Relaxed crystal structures

CaAl2GeO6 (P21/c), relaxed in r2SCAN:
{"group": "P2_1/n", "cell": {"a": 9.814, "b": 8.691, "c": 5.338, "beta": 105.54}, "sites": [["Ca", "4e", -0.0001, 0.3135, 0.2554], ["Al", "4e", -0.003, 0.9117, 0.2619], ["Ge", "4e", 0.2865, 0.1012, 0.2123], ["Al", "4e", 0.7142, 0.0989, 0.2868], ["O", "4e", 0.1004, 0.0838, 0.1173], ["O", "4e", 0.8991, 0.0824, 0.3787], ["O", "4e", 0.3647, 0.2771, 0.3209], ["O", "4e", 0.6282, 0.2694, 0.1805], ["O", "4e", 0.3599, 0.0272, 0.9752], ["O", "4e", 0.641, 0.0215, 0.5246]]}

SrAl2GeO6 (P21/c), relaxed in r2SCAN:
{"group": "P2_1/n", "cell": {"a": 9.914, "b": 8.971, "c": 5.407, "beta": 106.21}, "sites": [["Sr", "4e", 0.0015, 0.3122, 0.2515], ["Al", "4e", 0.9971, 0.9124, 0.2619], ["Ge", "4e", 0.2832, 0.0998, 0.1923], ["Al", "4e", 0.7165, 0.0985, 0.3073], ["O", "4e", 0.0991, 0.0749, 0.1127], ["O", "4e", 0.8999, 0.0759, 0.3823], ["O", "4e", 0.3559, 0.2752, 0.2857], ["O", "4e", 0.6305, 0.267, 0.2148], ["O", "4e", 0.3547, 0.0174, 0.9661], ["O", "4e", 0.6459, 0.0107, 0.5329]]}
